Relaxed structures: PdAl2 with Ag on 3 of 7 Pd sites and Bi on 1 of 14 Al sites

The cell and atoms relaxed within their starting symmetry. The learned potential PET-MAD chose the sites of any additives.

The crystal (Ag3Al13BiPd4), relaxed in r2SCAN:
21
Lattice="7.4243 -0.0414 0.0156 -1.2786 7.281 -0.0089 -1.2142 -1.4543 7.1539" pbc="T T T"
Al 6.085 2.285 0.205
Al 3.548 6.846 0.757
Pd 3.738 1.85 1.026
Al 2.538 4.148 1.25
Al 1.391 1.476 1.764
Ag 0.048 3.584 2.022
Bi -1.29 6 2.279
Al 4.799 3.225 2.861
Pd 3.554 5.581 3.098
Al 3.758 0.609 3.314
Al 1.301 5.125 3.946
Ag 1.298 0.271 4.205
Al -0.034 2.508 4.405
Al 6.054 -0.154 4.843
Pd 4.933 2.082 5.11
Al 3.662 4.299 5.339
Al 2.53 1.715 5.96
Pd 1.227 3.918 6.161
Al 1.346 -1.08 6.432
Al -1.187 3.485 6.769
Ag -1.199 -1.373 7.013
